Relaxed point defects in Bi14SO24 (Cm)

Each is one defect in a periodic cell, named by the atoms that it adds and removes. Nearby atoms may have rearranged, and its site needn't be the most stable one. Unless it was free, the lattice is the bulk crystal's, which may come from another functional.

One interstitial S atom (Bi28O48S3, charge +6), loosely relaxed in r2SCAN:
79
Lattice="-0.0126 8.6251 -6.1659 0.0126 8.6251 6.1659 12.3273 0 -0.0039" pbc="T T T"
Bi 8.717 8.629 -5.452
O 3.259 8.729 -5.398
O 0.514 7.277 -4.376
O 5.155 7.592 -4.376
O 0.447 10.019 -4.309
S 4.167 8.656 -4.223
Bi 11.077 5.915 -3.972
O 4.816 9.986 -4.047
O 9.024 7.079 -3.769
O 8.489 9.735 -3.632
Bi 6.851 11.417 -3.43
Bi 7.136 5.62 -3.038
O 3.319 8.396 -3.005
O 8.689 4.136 -2.926
O 8.899 12.463 -2.759
Bi 0.927 8.468 -2.599
O 11.877 4.581 -2.17
O 11.213 7.402 -2.22
O 5.832 12.899 -2.162
O 5.729 4.194 -2.11
O 12.215 12.689 -2.136
Bi 9.197 8.292 -1.965
O 10.293 10.714 -1.77
Bi 3.6 5.751 -1.646
Bi 3.678 11.551 -1.6
S 9.237 11.706 -1.517
Bi 9.764 2.854 -1.425
O 1.594 6.614 -1.288
O 7.866 15.225 -1.291
O 8.01 11.026 -1.05
O 7.974 6.466 -1.039
O 1.758 15.217 -1.014
O 7.839 1.985 -0.891
O 1.45 2.068 -0.937
O 1.819 10.643 -0.91
Bi 5.862 2.8 -0.562
O 9.681 12.691 -0.498
Bi 5.955 14.242 -0.535
Bi 12.043 5.795 -0.449
Bi 0.015 11.581 -0.331
Bi 6.086 8.632 0.025
O 3.808 12.955 -0.006
O 10.57 15.849 0.049
Bi 0.067 0.112 0.066
O 3.559 4.543 0.098
O 4.359 7.294 0.142
O 9.97 4.269 0.17
O 4.362 9.945 0.306
O 10.52 1.317 0.379
Bi 2.605 8.68 0.681
Bi 2.302 2.921 0.885
Bi 8.396 5.783 0.913
O 9.625 8.414 0.899
Bi 2.378 14.406 0.873
O 0.518 4.168 0.955
O 0.689 13.119 1.007
O 6.906 4.228 1.053
O 6.891 12.955 1.159
Bi 8.305 11.436 1.459
O 6.622 7.288 1.666
O 6.67 10.028 1.747
Bi 11.217 2.976 1.914
Bi 4.597 5.866 2.028
O 11.559 7.596 2.133
S 10.491 8.605 2.083
O 10.992 9.979 2.159
Bi 4.561 11.369 2.185
O 2.906 7.268 2.419
O 2.731 10.011 2.462
O 2.857 4.4 3.085
O 2.794 12.75 3.213
Bi 1.168 5.697 3.275
O 9.614 8.378 3.331
Bi 1.057 11.534 3.273
Bi 6.846 8.5 3.531
O 5.072 7.2 4.034
O 5.054 9.978 3.973
Bi 3.294 8.546 4.247
Bi 9.893 6.307 4.42

One interstitial S atom (Bi28O48S3, charge +5, atomic moments summing to 0.7 μB), loosely relaxed in r2SCAN:
79
Lattice="-0.0126 8.6251 -6.1659 0.0126 8.6251 6.1659 12.3273 0 -0.0039" pbc="T T T"
Bi 8.734 8.618 -5.5
O 3.214 8.7 -5.394
O 0.49 7.263 -4.378
O 5.109 7.577 -4.36
O 0.411 9.993 -4.314
S 4.109 8.629 -4.212
Bi 11.028 5.91 -4.002
O 4.736 9.961 -4.015
O 9.015 7.101 -3.806
O 8.522 9.755 -3.685
Bi 6.823 11.328 -3.396
Bi 7.124 5.662 -3.024
O 3.251 8.343 -3.006
O 8.727 4.246 -2.931
O 8.838 12.435 -2.733
Bi 0.882 8.449 -2.596
O 11.873 4.545 -2.163
O 11.184 7.334 -2.228
O 5.803 12.935 -2.201
O 5.738 4.22 -2.071
O 12.223 12.699 -2.133
Bi 9.187 8.298 -1.98
O 10.29 10.734 -1.757
Bi 3.595 5.748 -1.623
Bi 3.694 11.564 -1.586
Bi 9.78 2.885 -1.466
S 9.225 11.71 -1.49
O 1.579 6.61 -1.289
O 7.897 15.219 -1.317
O 7.969 6.536 -1.06
O 7.844 2.028 -0.958
O 1.499 2.071 -0.954
O 8.028 11.016 -0.963
O 1.755 15.206 -1.012
O 1.835 10.643 -0.913
Bi 5.886 2.805 -0.53
Bi 12.024 5.773 -0.454
O 9.682 12.722 -0.504
Bi 5.99 14.24 -0.546
Bi 0.025 11.578 -0.344
O 3.82 12.962 0.01
O 10.567 15.866 0.036
Bi 0.06 0.084 0.053
O 3.533 4.55 0.127
O 4.384 7.298 0.141
Bi 6.12 8.627 0.055
O 9.989 4.268 0.169
O 10.538 1.363 0.302
O 4.388 9.954 0.319
Bi 2.637 8.68 0.682
Bi 2.284 2.915 0.887
Bi 8.375 5.762 0.934
O 9.65 8.416 0.881
Bi 2.375 14.395 0.88
O 0.499 4.146 0.954
O 0.699 13.097 1.01
O 6.905 4.164 1.102
O 6.879 12.934 1.178
Bi 8.316 11.448 1.5
O 6.63 7.289 1.712
O 6.689 10.032 1.777
Bi 11.172 2.959 1.877
Bi 4.618 5.851 2.067
O 11.595 7.624 2.116
S 10.519 8.623 2.06
O 11.025 9.998 2.114
Bi 4.59 11.37 2.195
O 2.928 7.275 2.425
O 2.745 10.016 2.458
O 2.867 4.403 3.101
O 2.8 12.769 3.198
Bi 1.169 5.691 3.279
O 9.65 8.415 3.313
Bi 1.069 11.542 3.269
Bi 6.853 8.512 3.567
O 5.053 9.968 3.975
O 5.075 7.196 4.073
Bi 3.296 8.556 4.247
Bi 9.919 6.294 4.32

O in place of one Bi atom (Bi27O49S2, charge +1), loosely relaxed in r2SCAN:
78
Lattice="-0.0126 8.6251 -6.1659 0.0126 8.6251 6.1659 12.3273 0 -0.0039" pbc="T T T"
Bi 8.681 8.625 -5.466
O 3.527 8.735 -5.416
O 0.477 10.073 -4.591
O 0.326 7.39 -4.51
O 5.168 7.444 -4.178
S 4.31 8.647 -4.147
Bi 10.726 11.296 -4.084
O 5.133 9.868 -4.002
O 8.81 10.056 -3.757
O 8.966 7.348 -3.689
O 2.732 4.32 -3.049
O 8.832 4.323 -3.032
O 3.362 8.554 -3.007
O 8.888 12.802 -2.964
Bi 7.21 5.68 -2.892
Bi 7.229 11.499 -2.923
Bi 0.619 8.69 -2.746
O 11.111 9.827 -2.495
O 12.221 12.518 -2.186
O 5.759 4.224 -2.07
O 11.252 7.213 -2.076
O 5.622 12.984 -1.983
O 11.881 4.263 -1.93
Bi 9.477 8.525 -1.9
Bi 9.656 2.893 -1.57
Bi 3.528 5.768 -1.59
Bi 3.782 11.652 -1.615
Bi 9.647 14.377 -1.557
O 1.434 10.955 -1.544
O 7.683 15.155 -1.165
O 0.478 11.876 -1.123
O 1.732 2.204 -1.018
O 7.84 6.534 -0.998
O 1.603 6.579 -1.028
O 7.661 10.715 -0.95
O 1.4 15.11 -1.036
O 7.75 2.058 -0.925
Bi 5.838 2.931 -0.395
Bi 11.997 5.78 -0.45
Bi 5.814 14.364 -0.377
Bi 6.094 8.724 0
O 9.732 4.18 0.08
O 3.697 4.508 0.108
O 4.298 10.061 0.147
O 3.557 12.859 0.093
O 9.619 13.23 0.24
O 10.447 15.902 0.151
O 10.438 1.297 0.287
O 4.27 7.406 0.358
Bi 2.538 8.653 0.655
Bi 2.247 2.905 0.93
Bi 8.38 5.748 0.931
O 10.141 8.376 0.902
Bi 8.371 11.59 0.913
Bi 2.12 14.361 0.92
O 6.668 12.874 1.026
O 6.65 4.508 1.065
O 0.76 4.488 1.263
O 0.462 13.196 1.399
O 6.658 7.315 1.684
O 6.497 9.979 1.759
Bi 10.863 14.429 1.937
Bi 4.766 5.834 2.003
Bi 4.684 11.389 2.136
S 10.743 8.241 2.242
O 11.506 6.931 2.258
O 2.433 7.211 2.386
O 2.917 9.888 2.413
O 11.643 9.346 2.564
O 2.96 4.542 3.146
Bi 1.202 5.651 3.151
Bi 1.005 11.677 3.175
O 9.656 8.144 3.26
Bi 6.791 8.581 3.514
O 4.955 7.349 3.88
O 5.011 10.05 4.088
Bi 3.25 8.741 4.272
Bi 12.251 8.662 6.086

O in place of one Bi atom (Bi27O49S2, charge +3), loosely relaxed in r2SCAN:
78
Lattice="-0.0126 8.6251 -6.1659 0.0126 8.6251 6.1659 12.3273 0 -0.0039" pbc="T T T"
O 3.757 8.568 -5.34
O 8.456 8.347 -4.746
O 0.348 7.347 -4.431
O 0.437 9.994 -4.434
O 8.674 7.182 -4.122
S 4.43 8.545 -4.006
O 8.703 9.42 -3.955
O 5.209 7.271 -3.907
O 5.296 9.726 -3.853
O 8.945 4.451 -3.007
Bi 7.219 5.605 -2.918
O 3.382 8.545 -2.942
Bi 7.289 11.695 -2.854
Bi 0.622 8.707 -2.644
O 12.002 4.553 -2.27
O 11.118 7.296 -2.164
O 5.73 4.328 -2.06
O 11.138 10.024 -2.057
O 5.799 12.951 -2.016
O 11.628 13.184 -1.927
Bi 9.499 8.679 -1.699
Bi 9.699 2.771 -1.615
Bi 3.495 5.758 -1.584
Bi 3.502 11.554 -1.587
Bi 9.732 14.239 -1.358
O 7.7 2.12 -1.301
O 7.83 15.091 -1.168
O 1.528 10.847 -1.083
O 1.648 2.055 -0.979
O 1.572 6.59 -0.965
O 7.76 6.559 -1.048
O 7.945 10.837 -0.96
O 1.761 15.209 -0.993
Bi 11.968 5.77 -0.52
Bi 5.918 2.913 -0.423
Bi 11.929 11.586 -0.45
Bi 5.891 14.362 -0.411
O 10.82 15.561 -0.218
O 10.722 1.509 0.041
Bi 6.078 8.628 -0.007
O 3.67 12.951 0.032
O 9.811 4.116 0.058
O 3.596 4.446 0.083
O 4.28 9.977 0.236
O 9.817 12.938 0.236
O 4.309 7.301 0.26
Bi 2.565 8.626 0.714
O 9.669 8.58 0.658
Bi 2.255 2.906 0.93
O 0.43 4.078 0.934
Bi 8.371 5.75 0.891
Bi 2.26 14.385 0.941
O 6.797 4.357 1.056
Bi 8.332 11.489 1.081
O 0.49 13.143 1.072
O 6.792 12.988 1.197
Bi 11.032 2.871 1.69
O 6.614 7.255 1.68
O 6.57 9.949 1.714
O 11.415 7.429 1.896
S 10.526 8.599 1.911
O 11.288 9.857 1.933
Bi 11.124 14.363 2.043
Bi 4.697 5.933 2.084
Bi 4.624 11.318 2.148
O 2.817 7.27 2.483
O 2.816 9.97 2.492
O 2.654 4.378 3.117
O 9.598 8.522 3.062
O 2.759 12.822 3.135
O 8.957 4.517 3.162
Bi 1.11 5.816 3.29
Bi 1.098 11.513 3.262
Bi 6.926 8.638 3.541
O 5.101 7.233 4.012
O 5.091 9.994 3.998
Bi 3.358 8.613 4.322
Bi 12.329 8.656 6.087

O in place of one Bi atom (Bi27O49S2, charge -1), loosely relaxed in r2SCAN:
78
Lattice="-0.0126 8.6251 -6.1659 0.0126 8.6251 6.1659 12.3273 0 -0.0039" pbc="T T T"
O 3.542 8.618 -5.429
Bi 8.716 8.672 -5.438
O 0.362 7.334 -4.472
O 0.483 9.993 -4.502
S 4.329 8.614 -4.162
O 5.158 7.392 -4.099
O 5.189 9.815 -4.115
Bi 10.915 11.287 -3.996
O 8.951 7.312 -3.702
O 8.853 10.036 -3.696
O 8.872 4.341 -3.014
O 3.39 8.633 -3.012
Bi 7.224 5.676 -2.923
Bi 7.25 11.548 -2.926
O 8.88 12.88 -2.946
Bi 0.639 8.607 -2.66
O 11.154 9.793 -2.413
O 0.057 12.394 -2.237
O 5.778 4.206 -2.078
O 11.217 7.167 -2.09
O 11.886 4.281 -1.988
O 5.695 13.052 -2.036
Bi 9.452 8.531 -1.929
Bi 3.745 11.614 -1.66
Bi 3.559 5.711 -1.593
Bi 9.7 2.899 -1.547
O 1.613 10.799 -1.484
Bi 9.657 14.405 -1.524
O 0.642 11.782 -1.065
O 7.723 15.207 -1.091
O 1.693 2.064 -1.046
O 1.624 6.496 -1.036
O 7.774 6.524 -0.988
O 7.718 10.744 -0.963
O 1.384 15.08 -0.956
O 7.762 2.077 -0.935
Bi 5.839 2.939 -0.377
Bi 12.018 5.681 -0.408
Bi 5.827 14.361 -0.387
O 9.798 4.276 0.048
Bi 6.175 8.683 0.033
O 3.675 4.425 0.076
O 3.577 12.817 0.063
O 4.361 7.333 0.201
O 4.36 10.01 0.152
O 9.644 13.235 0.228
O 10.469 15.921 0.195
O 10.49 1.327 0.307
Bi 2.647 8.614 0.619
Bi 2.229 2.839 0.862
Bi 8.381 5.736 0.931
O 9.612 8.621 0.9
Bi 8.397 11.574 0.917
Bi 2.141 14.349 0.932
O 0.636 4.213 1.041
O 6.745 4.402 1.045
O 6.699 12.873 1.03
O 0.488 13.163 1.434
O 6.624 7.321 1.749
O 6.563 9.996 1.779
Bi 10.884 14.413 2.009
Bi 4.657 5.912 2.123
O 11.319 7.416 2.133
Bi 4.674 11.383 2.127
S 10.387 8.562 2.165
O 2.746 7.252 2.364
O 11.106 9.823 2.39
O 2.86 9.953 2.372
Bi 1.002 11.624 3.116
O 2.924 4.574 3.192
Bi 1.105 5.662 3.203
O 2.787 12.81 3.161
O 9.421 8.345 3.298
Bi 6.812 8.615 3.547
O 4.983 7.293 3.971
O 4.974 10.032 4.034
Bi 3.23 8.716 4.207
Bi 12.281 8.622 6.129

O in place of one Bi atom (Bi27O49S2, charge -3), loosely relaxed in r2SCAN:
78
Lattice="-0.0126 8.6251 -6.1659 0.0126 8.6251 6.1659 12.3273 0 -0.0039" pbc="T T T"
O 3.69 8.468 -5.545
Bi 8.763 8.706 -5.387
O 0.41 7.273 -4.484
O 0.59 9.965 -4.461
S 4.426 8.546 -4.256
Bi 10.924 5.81 -4.152
O 5.405 7.44 -4.173
O 5.131 9.839 -4.171
Bi 11.1 11.363 -3.942
O 9.007 7.325 -3.672
O 8.861 10.044 -3.634
O 3.46 8.428 -3.142
O 8.898 4.318 -2.966
O 8.647 13.044 -2.991
Bi 7.275 5.677 -2.89
Bi 7.19 11.555 -2.898
Bi 0.747 8.642 -2.591
O 11.231 9.801 -2.362
O 11.346 13.268 -2.432
O 0.21 12.341 -2.251
O 5.794 4.23 -2.069
O 5.734 13.121 -2.075
O 11.909 4.292 -1.992
O 11.223 7.14 -2.038
Bi 9.5 8.589 -1.919
Bi 3.596 5.721 -1.598
Bi 3.619 11.383 -1.624
Bi 9.753 2.893 -1.51
Bi 9.546 14.449 -1.5
O 1.936 10.155 -1.206
O 1.702 2.048 -1.072
O 1.652 6.495 -1.027
O 7.799 10.786 -0.973
O 1.467 15.038 -0.995
O 7.784 2.078 -0.94
O 7.745 6.509 -0.944
O 7.594 15.319 -0.851
Bi 5.857 2.936 -0.402
Bi 12.026 5.695 -0.417
Bi 5.745 14.353 -0.365
Bi 12.304 17.212 -0.001
O 9.849 4.286 0.082
O 3.684 4.42 0.055
O 4.418 7.302 0.115
Bi 6.242 8.577 0.069
O 3.446 12.605 0.111
O 4.458 9.948 0.216
O 10.508 15.915 0.219
O 10.567 1.317 0.334
O 9.586 13.281 0.255
Bi 2.653 8.641 0.541
Bi 2.283 2.82 0.828
O 9.621 8.638 0.908
Bi 8.39 11.588 0.936
Bi 2.155 14.272 0.912
O 0.62 4.106 0.982
O 6.772 4.355 1.017
Bi 8.405 5.691 0.997
O 6.646 12.835 1.039
O 0.482 13.107 1.376
O 6.648 7.283 1.807
O 6.616 9.971 1.801
Bi 4.688 11.35 2.062
Bi 4.668 5.837 2.216
O 11.532 7.807 2.155
S 10.417 8.765 2.155
O 10.912 10.15 2.286
O 2.875 7.213 2.417
O 2.833 9.973 2.352
O 2.942 4.401 3.126
Bi 1.023 11.593 3.1
Bi 1.15 5.622 3.174
O 2.762 12.829 3.154
O 9.513 8.477 3.318
Bi 6.815 8.623 3.596
O 5.011 7.265 4.024
O 4.992 9.982 4.009
Bi 3.229 8.663 4.158

O in place of one Bi atom (Bi27O49S2, charge -5), loosely relaxed in r2SCAN:
78
Lattice="-0.0126 8.6251 -6.1659 0.0126 8.6251 6.1659 12.3273 0 -0.0039" pbc="T T T"
Bi 8.739 8.612 -5.504
O 3.603 8.674 -5.522
O 0.445 7.323 -4.491
O 5.709 8.013 -4.523
O 0.433 10.197 -4.484
S 4.467 8.79 -4.317
Bi 11.102 5.849 -4.079
O 4.815 10.218 -4.115
Bi 10.872 11.484 -3.884
O 8.891 7.335 -3.699
O 8.871 10.018 -3.697
O 3.736 8.302 -3.135
O 8.832 4.33 -3.017
Bi 7.269 5.715 -2.959
O 2.565 12.89 -2.966
O 8.814 12.893 -3.018
Bi 7.184 11.569 -2.902
O 11.615 13.067 -2.374
Bi 0.632 8.843 -2.265
O 11.157 7.252 -2.201
O 11.128 10.025 -2.225
O 5.813 4.219 -2.088
O 11.937 4.566 -2.141
O 5.834 13.142 -2.065
Bi 9.429 8.65 -1.956
Bi 3.73 5.694 -1.672
Bi 3.63 11.526 -1.601
Bi 9.782 14.332 -1.568
Bi 9.727 2.903 -1.51
O 1.789 6.44 -1.219
O 1.934 10.36 -1.099
O 7.773 2.108 -1.015
O 1.488 2.212 -1.048
O 7.838 6.495 -1.003
O 7.765 10.786 -0.974
O 1.564 15.128 -0.994
O 7.69 15.298 -0.963
Bi 5.815 2.951 -0.419
Bi 12.151 6.043 -0.447
Bi 5.852 14.42 -0.401
O 0.328 8.331 -0.095
O 3.78 4.406 0.014
Bi 12.297 0.107 0.062
O 9.754 4.236 0.11
O 4.601 7.157 0.097
Bi 6.261 8.663 0.079
O 4.565 10.031 0.125
O 3.503 12.734 0.143
O 9.711 13.149 0.145
O 10.461 1.351 0.19
O 10.518 15.971 0.18
Bi 2.512 8.653 0.438
Bi 2.152 2.943 0.866
Bi 8.395 5.705 0.932
Bi 8.44 11.611 0.934
Bi 2.197 14.456 0.913
O 6.722 4.399 1.011
O 9.506 8.64 0.956
O 6.761 12.929 1.03
O 0.69 4.448 1.053
O 0.585 13.203 1.324
O 6.646 9.969 1.829
O 6.583 7.289 1.866
Bi 4.69 5.966 2.02
Bi 4.585 11.366 2.014
S 10.259 8.59 2.23
O 2.727 10.013 2.242
O 2.842 7.259 2.324
O 11 7.316 2.32
O 11.136 9.75 2.389
Bi 0.987 11.705 3.114
O 2.849 12.762 3.137
Bi 0.982 5.66 3.18
O 9.27 8.611 3.361
Bi 6.766 8.668 3.629
O 4.914 7.293 4.025
O 4.872 10.026 3.955
Bi 3.151 8.642 4.076

O in place of one Bi atom (Bi27O49S2, charge +2, atomic moments summing to 0.9 μB), loosely relaxed in r2SCAN:
78
Lattice="-0.0126 8.6251 -6.1659 0.0126 8.6251 6.1659 12.3273 0 -0.0039" pbc="T T T"
O 3.531 8.769 -5.331
O 8.65 8.617 -4.72
O 0.351 7.323 -4.423
O 0.439 9.968 -4.426
Bi 11.077 5.74 -4.099
O 5.069 7.472 -3.978
O 8.877 7.489 -3.998
S 4.283 8.717 -4.037
O 8.902 9.732 -3.947
O 5.138 9.92 -3.92
O 8.883 4.422 -3.014
O 2.639 12.983 -3.046
O 8.952 13.061 -2.97
Bi 7.175 5.635 -2.9
O 3.288 8.725 -2.919
Bi 7.264 11.673 -2.869
Bi 0.631 8.68 -2.636
O 11.98 4.52 -2.263
O 11.132 7.261 -2.156
O 5.726 4.266 -2.028
O 11.164 9.99 -2.024
O 5.77 12.958 -2.042
O 11.631 13.166 -1.916
Bi 9.478 8.665 -1.744
Bi 9.666 2.759 -1.645
Bi 3.502 5.713 -1.576
Bi 3.509 11.529 -1.581
Bi 9.727 14.206 -1.355
O 7.698 2.056 -1.252
O 7.828 15.045 -1.146
O 1.652 2.043 -0.995
O 7.776 6.538 -1.01
O 1.585 6.552 -0.971
O 7.961 10.748 -0.991
O 1.552 10.83 -1.029
O 1.756 15.18 -0.996
Bi 11.983 5.747 -0.517
Bi 5.908 2.879 -0.41
Bi 11.943 11.566 -0.438
Bi 5.888 14.28 -0.374
O 10.827 15.541 -0.22
O 10.768 1.504 -0.005
O 9.819 4.104 0.035
Bi 6.098 8.577 0.014
O 3.693 12.954 0.033
O 3.594 4.426 0.091
O 4.303 9.966 0.221
O 9.808 12.903 0.236
O 4.32 7.285 0.268
O 9.684 8.536 0.657
Bi 2.583 8.621 0.7
Bi 2.253 2.876 0.919
O 0.426 4.06 0.929
Bi 8.392 5.735 0.898
Bi 2.257 14.378 0.946
O 6.818 4.323 1.075
Bi 8.339 11.43 1.054
O 6.707 12.785 1.053
O 0.502 13.13 1.094
Bi 11.006 2.835 1.671
O 6.626 7.212 1.698
O 6.559 9.891 1.744
O 11.517 7.496 1.863
S 10.559 8.611 1.89
O 11.261 9.91 1.883
Bi 4.69 5.908 2.108
Bi 4.69 11.288 2.144
O 2.795 7.241 2.468
O 2.827 9.948 2.476
O 9.668 8.505 3.065
O 2.752 12.831 3.131
Bi 1.103 5.794 3.285
Bi 1.101 11.514 3.26
Bi 6.921 8.587 3.577
O 5.08 7.224 3.993
O 5.096 9.953 4.016
Bi 3.338 8.603 4.297
Bi 0.014 8.643 6.095

O in place of one Bi atom (Bi27O49S2, charge -2, atomic moments summing to 0.9 μB), loosely relaxed in r2SCAN:
78
Lattice="-0.0126 8.6251 -6.1659 0.0126 8.6251 6.1659 12.3273 0 -0.0039" pbc="T T T"
O 3.716 8.56 -5.563
Bi 8.712 8.605 -5.434
O 0.375 7.298 -4.508
O 0.525 9.996 -4.505
O 5.552 7.63 -4.283
S 4.452 8.619 -4.27
O 5.011 9.974 -4.09
Bi 10.772 11.273 -4.057
O 8.977 7.332 -3.686
O 8.862 10.068 -3.728
O 3.509 8.319 -3.173
O 2.767 4.201 -2.998
O 8.882 4.322 -2.979
O 8.811 12.915 -3.029
O 2.885 13.037 -3
Bi 7.258 5.674 -2.906
Bi 7.189 11.563 -2.919
Bi 0.709 8.686 -2.648
O 11.184 9.819 -2.425
O 5.788 4.235 -2.072
O 11.457 12.754 -2.132
O 5.783 13.157 -2.112
O 11.91 4.325 -2.006
O 11.218 7.168 -2.04
Bi 9.5 8.548 -1.902
Bi 3.586 5.721 -1.58
Bi 3.629 11.414 -1.586
O 0.337 12.518 -1.583
Bi 9.706 2.881 -1.546
Bi 9.604 14.403 -1.5
O 1.96 10.147 -1.21
O 1.639 2.085 -1.054
O 7.759 2.052 -1.006
O 1.643 6.512 -1.027
O 7.789 6.51 -0.974
O 7.772 10.781 -0.987
O 1.583 15.191 -0.941
O 7.682 15.26 -0.943
Bi 5.845 2.935 -0.411
Bi 12.053 5.704 -0.398
Bi 5.799 14.355 -0.389
Bi 6.187 8.595 0.049
O 9.795 4.198 0.113
O 3.706 4.407 0.063
O 3.468 12.695 0.112
O 4.361 7.324 0.196
O 4.421 9.975 0.195
O 10.477 15.899 0.162
O 10.495 1.281 0.306
O 9.609 13.259 0.264
Bi 2.599 8.682 0.53
O 9.703 8.566 0.823
Bi 2.234 2.846 0.858
Bi 8.395 11.574 0.91
O 6.753 4.368 1.029
Bi 8.39 5.697 0.965
O 6.673 12.856 1.015
Bi 2.19 14.333 0.951
O 0.68 4.237 1.064
O 0.507 13.161 1.379
O 6.638 7.268 1.763
O 6.592 9.955 1.769
Bi 10.976 14.413 2.023
O 11.626 7.799 2.092
S 10.452 8.688 2.103
Bi 4.675 11.356 2.087
Bi 4.653 5.844 2.18
O 10.858 10.09 2.308
O 2.854 9.958 2.359
O 2.739 7.139 2.478
Bi 1.024 11.616 3.123
O 9.529 8.29 3.215
Bi 1.194 5.685 3.251
Bi 6.814 8.63 3.549
O 5.002 7.297 3.971
O 5.011 10.008 4.005
Bi 3.234 8.668 4.187
Bi 12.305 8.603 6.137

O in place of one S atom (Bi28O49S, charge +2), loosely relaxed in r2SCAN:
78
Lattice="-0.0126 8.6251 -6.1659 0.0126 8.6251 6.1659 12.3273 0 -0.0039" pbc="T T T"
Bi 8.74 8.576 -5.521
O 0.474 7.407 -4.518
O 0.415 10.082 -4.477
Bi 10.949 5.916 -4.21
Bi 10.791 11.369 -4.009
O 8.915 7.225 -3.732
O 8.979 9.958 -3.714
O 4.407 8.727 -3.362
Bi 7.229 5.743 -3.069
O 2.738 4.213 -3.003
O 8.906 12.788 -3.018
O 2.742 12.857 -3.014
O 3.343 8.058 -2.888
Bi 7.261 11.475 -2.902
Bi 0.665 8.65 -2.704
O 5.054 9.415 -2.399
O 11.849 4.535 -2.298
O 11.254 7.367 -2.298
O 5.76 4.066 -2.177
O 11.234 10.076 -2.178
O 11.982 12.861 -2.168
O 5.824 12.948 -2.003
Bi 9.44 8.627 -1.934
Bi 9.697 2.915 -1.665
Bi 3.532 5.768 -1.643
Bi 9.73 14.354 -1.621
Bi 3.609 11.639 -1.457
O 1.598 6.596 -1.214
O 7.761 2.061 -1.089
O 1.965 15.437 -1.127
O 0.89 2.475 -0.951
O 7.649 6.727 -1.009
O 7.795 10.623 -1.032
O 7.783 15.089 -0.983
O 1.748 10.842 -0.703
Bi 5.863 2.864 -0.455
Bi 12.024 5.722 -0.547
Bi 12.089 11.676 -0.405
Bi 5.919 14.243 -0.365
Bi 12.293 0.217 -0.113
O 9.74 4.373 -0.128
O 2.962 0.69 -0.046
O 3.694 4.447 0.034
Bi 6.095 8.6 0.03
O 9.886 13.042 0.035
O 3.902 13.201 -0.002
O 4.328 7.153 0.106
O 10.499 15.967 0.146
O 10.44 1.388 0.217
O 4.294 9.847 0.54
Bi 2.144 2.821 0.749
O 6.652 4.482 0.816
Bi 8.351 5.778 0.794
O 9.646 8.527 0.77
O 0.601 13.378 0.763
Bi 2.562 8.642 0.882
Bi 8.491 11.459 0.906
Bi 2.289 14.655 0.889
O 6.741 12.712 1.001
O 0.7 4.484 1.087
O 5.792 15.257 1.406
Bi 4.743 5.71 1.801
O 6.418 7.319 1.808
O 6.763 10.053 1.817
S 10.456 8.535 2.027
O 11.312 7.33 2.057
O 11.256 9.771 2.093
Bi 4.976 11.427 2.206
O 3.144 7.229 2.491
O 2.359 9.672 2.88
O 8.843 12.912 2.958
Bi 1.103 5.586 3.069
O 9.512 8.494 3.188
Bi 1.014 11.618 3.161
Bi 6.886 8.595 3.57
O 5.01 9.814 3.854
Bi 3.351 8.405 4.335
O 5.128 7.215 4.528

O in place of one S atom (Bi28O49S, charge -2, atomic moments summing to 1.7 μB), loosely relaxed in r2SCAN:
78
Lattice="-0.0126 8.6251 -6.1659 0.0126 8.6251 6.1659 12.3273 0 -0.0039" pbc="T T T"
O 2.676 8.694 -5.998
Bi 8.84 8.644 -5.515
O 6.195 9.349 -4.723
O 5.464 7.224 -4.372
O 0.541 7.288 -4.402
O 0.567 10.039 -4.386
O 5.164 8.55 -4.297
Bi 10.894 5.947 -4.122
Bi 10.913 11.306 -4.02
O 8.978 7.258 -3.747
O 9.028 9.959 -3.728
O 8.882 4.337 -3.022
O 2.694 4.351 -3.045
O 8.878 12.842 -2.984
Bi 7.235 5.663 -2.904
Bi 7.237 11.527 -2.911
Bi 0.811 8.574 -2.572
O 11.163 7.226 -2.162
O 5.799 4.154 -2.101
O 11.821 4.354 -2.067
O 11.158 10.052 -2.099
O 11.923 12.837 -2.071
O 5.73 12.9 -2.052
O 3.054 8.475 -1.893
Bi 9.461 8.609 -1.945
Bi 3.47 5.97 -1.631
Bi 3.551 11.496 -1.627
Bi 9.725 14.382 -1.561
Bi 9.737 2.878 -1.543
O 1.433 2.218 -1.08
O 1.466 6.513 -1.066
O 1.568 15.143 -1.126
O 7.743 15.15 -1.101
O 7.774 2.08 -0.916
O 7.763 6.526 -0.943
O 1.62 10.725 -0.901
O 7.74 10.722 -0.946
Bi 5.877 2.909 -0.393
Bi 11.897 5.659 -0.418
Bi 11.997 11.581 -0.398
Bi 5.841 14.28 -0.438
Bi 0.279 0.073 0.01
O 3.631 12.865 -0.034
O 9.79 4.257 0.06
O 3.564 4.664 0.125
Bi 6.202 8.668 0.086
O 9.805 13.031 0.08
O 4.404 7.298 0.236
O 4.394 10.033 0.223
O 10.58 15.859 0.207
O 10.598 1.387 0.256
Bi 2.638 8.719 0.3
Bi 2.233 2.912 0.801
O 9.605 8.608 0.844
Bi 2.259 14.439 0.793
O 0.559 4.204 0.999
O 6.736 4.37 1.049
Bi 8.353 5.718 0.962
Bi 8.382 11.559 0.965
O 0.568 13.154 0.955
O 6.788 12.933 1.08
O 6.613 7.304 1.797
O 6.574 9.994 1.827
Bi 4.538 5.865 1.985
S 10.381 8.636 2.113
O 11.257 7.453 2.185
O 11.169 9.88 2.187
Bi 4.645 11.354 2.218
O 2.773 7.169 2.424
O 2.797 10.07 2.485
O 2.693 4.306 3.07
Bi 1.04 5.657 3.134
Bi 1.057 11.646 3.137
O 9.426 8.601 3.26
Bi 6.802 8.575 3.612
O 4.982 7.283 4.083
O 4.974 9.997 4.059
Bi 3.226 8.582 4.185
